Relaxed surfaces of MoC (P-6m2)

Miller indices refer to the conventional cell with roughly a = 2.9 Å, c = 2.8 Å. A slab's termination, or an adsorbate's site, needn't be the most stable one. Unless it was free, the lattice is the bulk crystal's, which may come from another functional.

A (0001) slab (8 C and 8 Mo atoms), relaxed in r2SCAN:
16
Lattice="2.9113 0 0 0 5.0425 0 0 0 25.8495" pbc="T T F"
C 1.456 4.129 7.597
Mo 0 0.009 8.674
Mo 1.456 2.516 8.712
C 0 1.728 10.088
C 1.456 4.197 10.127
Mo 0 0.011 11.513
Mo 1.456 2.528 11.51
C 0 1.69 12.925
C 1.456 4.211 12.925
Mo 0 0.007 14.34
Mo 1.456 2.533 14.336
C 0 1.675 15.722
C 1.456 4.25 15.762
Mo 0 5.037 17.138
Mo 1.456 2.53 17.175
C 0 1.608 18.252

A (0001) slab with H2O added as an adsorbate (32 C, 2 H, 32 Mo and 1 O atoms), relaxed in r2SCAN with the first 36 atoms held:
67
Lattice="5.8226 5.0425 0 -5.8226 5.0425 0 0 0 25.8495" pbc="T T F"
C -4.367 4.129 6.347
C -1.456 4.129 6.347
C 1.456 4.129 6.347
C 4.367 4.129 6.347
Mo 0 0.009 7.424
Mo -2.911 5.051 7.424
Mo 0 5.051 7.424
Mo 2.911 5.051 7.424
Mo -1.456 2.516 7.462
Mo 1.456 2.516 7.462
Mo -1.456 7.558 7.462
Mo 1.456 7.558 7.462
C 0 1.728 8.838
C -2.911 6.771 8.838
C 0 6.771 8.838
C 2.911 6.771 8.838
C -4.367 4.197 8.877
C -1.456 4.197 8.877
C 1.456 4.197 8.877
C 4.367 4.197 8.877
Mo 0 0.011 10.263
Mo -1.456 2.528 10.26
Mo 1.456 2.528 10.26
Mo -2.911 5.054 10.263
Mo 0 5.054 10.263
Mo 2.911 5.054 10.263
Mo -1.456 7.571 10.26
Mo 1.456 7.571 10.26
C 0 1.69 11.675
C -4.367 4.211 11.675
C -1.456 4.211 11.675
C 1.456 4.211 11.675
C 4.367 4.211 11.675
C -2.911 6.732 11.675
C 0 6.732 11.675
C 2.911 6.732 11.675
Mo 0 0.018 13.089
Mo -1.453 2.534 13.096
Mo 1.453 2.534 13.096
Mo -2.914 5.052 13.083
Mo 0 5.052 13.097
Mo 2.914 5.052 13.083
Mo -1.453 7.574 13.077
Mo 1.453 7.574 13.077
C -2.883 6.703 14.449
C 2.883 6.703 14.449
C -4.406 4.24 14.514
C 4.406 4.24 14.514
C -1.466 4.258 14.513
C 1.466 4.258 14.513
C 0 6.747 14.466
C 0 1.666 14.553
Mo -1.484 2.565 15.944
Mo 1.484 2.565 15.944
Mo -2.935 5.08 15.868
Mo 0 5.055 15.929
Mo 2.935 5.08 15.868
Mo -1.446 7.573 15.916
Mo 1.446 7.573 15.916
Mo 0 10.023 15.894
C 0 3.315 17.015
C 0 6.726 17.011
C -3.046 6.635 17.057
C 3.046 6.635 17.057
O 0 0.234 18.109
H -0.784 0.755 18.351
H 0.784 0.755 18.351

A (0001) slab (32 C and 32 Mo atoms), relaxed in r2SCAN with the first 36 atoms held:
64
Lattice="5.8226 5.0425 0 -5.8226 5.0425 0 0 0 25.8495" pbc="T T F"
C -4.367 4.129 6.347
C -1.456 4.129 6.347
C 1.456 4.129 6.347
C 4.367 4.129 6.347
Mo 0 0.009 7.424
Mo -2.911 5.051 7.424
Mo 0 5.051 7.424
Mo 2.911 5.051 7.424
Mo -1.456 2.516 7.462
Mo 1.456 2.516 7.462
Mo -1.456 7.558 7.462
Mo 1.456 7.558 7.462
C 0 1.728 8.838
C -2.911 6.771 8.838
C 0 6.771 8.838
C 2.911 6.771 8.838
C -4.367 4.197 8.877
C -1.456 4.197 8.877
C 1.456 4.197 8.877
C 4.367 4.197 8.877
Mo 0 0.011 10.263
Mo -1.456 2.528 10.26
Mo 1.456 2.528 10.26
Mo -2.911 5.054 10.263
Mo 0 5.054 10.263
Mo 2.911 5.054 10.263
Mo -1.456 7.571 10.26
Mo 1.456 7.571 10.26
C 0 1.69 11.675
C -4.367 4.211 11.675
C -1.456 4.211 11.675
C 1.456 4.211 11.675
C 4.367 4.211 11.675
C -2.911 6.732 11.675
C 0 6.732 11.675
C 2.911 6.732 11.675
Mo 0 0.017 13.079
Mo -1.456 2.537 13.095
Mo 1.456 2.537 13.095
Mo -2.913 5.053 13.086
Mo 0 5.053 13.103
Mo 2.913 5.053 13.086
Mo -1.45 7.575 13.078
Mo 1.45 7.575 13.078
C 0 1.671 14.52
C -4.397 4.234 14.505
C 4.397 4.234 14.505
C -1.468 4.251 14.529
C 1.468 4.251 14.529
C -2.888 6.707 14.464
C 2.888 6.707 14.464
C 0 6.757 14.457
Mo 0 10.069 15.831
Mo -2.959 5.071 15.884
Mo 0 5.053 15.93
Mo 2.959 5.071 15.884
Mo -1.454 7.573 15.922
Mo 1.454 7.573 15.922
Mo -1.457 2.519 15.951
Mo 1.457 2.519 15.951
C 0 3.4 17.016
C 0 6.74 17.006
C -3.031 6.636 17.053
C 3.031 6.636 17.053

A (0001) slab with NH3 added as an adsorbate (32 C, 3 H, 32 Mo and 1 N atoms), relaxed in r2SCAN with the first 36 atoms held:
68
Lattice="5.8226 5.0425 0 -5.8226 5.0425 0 0 0 25.8495" pbc="T T F"
C -4.367 4.129 6.347
C -1.456 4.129 6.347
C 1.456 4.129 6.347
C 4.367 4.129 6.347
Mo 0 0.009 7.424
Mo -2.911 5.051 7.424
Mo 0 5.051 7.424
Mo 2.911 5.051 7.424
Mo -1.456 2.516 7.462
Mo 1.456 2.516 7.462
Mo -1.456 7.558 7.462
Mo 1.456 7.558 7.462
C 0 1.728 8.838
C -2.911 6.771 8.838
C 0 6.771 8.838
C 2.911 6.771 8.838
C -4.367 4.197 8.877
C -1.456 4.197 8.877
C 1.456 4.197 8.877
C 4.367 4.197 8.877
Mo 0 0.011 10.263
Mo -1.456 2.528 10.26
Mo 1.456 2.528 10.26
Mo -2.911 5.054 10.263
Mo 0 5.054 10.263
Mo 2.911 5.054 10.263
Mo -1.456 7.571 10.26
Mo 1.456 7.571 10.26
C 0 1.69 11.675
C -4.367 4.211 11.675
C -1.456 4.211 11.675
C 1.456 4.211 11.675
C 4.367 4.211 11.675
C -2.911 6.732 11.675
C 0 6.732 11.675
C 2.911 6.732 11.675
Mo 0.002 0.009 13.083
Mo -1.459 2.531 13.077
Mo 1.458 2.533 13.097
Mo -2.911 5.061 13.088
Mo -0.002 5.052 13.083
Mo 2.911 5.052 13.098
Mo -1.458 7.575 13.097
Mo 1.459 7.574 13.077
C -0.029 1.659 14.449
C 0.029 6.701 14.449
C -4.327 4.242 14.513
C -1.495 4.241 14.513
C 1.447 4.257 14.513
C 4.376 4.256 14.513
C 2.911 6.745 14.465
C -2.911 6.707 14.555
Mo 0.022 0.035 15.866
Mo -1.464 2.528 15.913
Mo 1.427 2.563 15.948
Mo -2.911 4.988 15.9
Mo -0.021 5.078 15.866
Mo 2.911 5.056 15.931
Mo -1.428 7.604 15.948
Mo 1.463 7.57 15.913
C 2.912 3.317 17.02
C 2.911 6.734 17.016
C 0.123 1.594 17.053
C -0.124 6.636 17.054
N -2.912 5.139 18.167
H -2.077 5.63 18.478
H -3.733 5.656 18.474
H -2.928 4.22 18.597
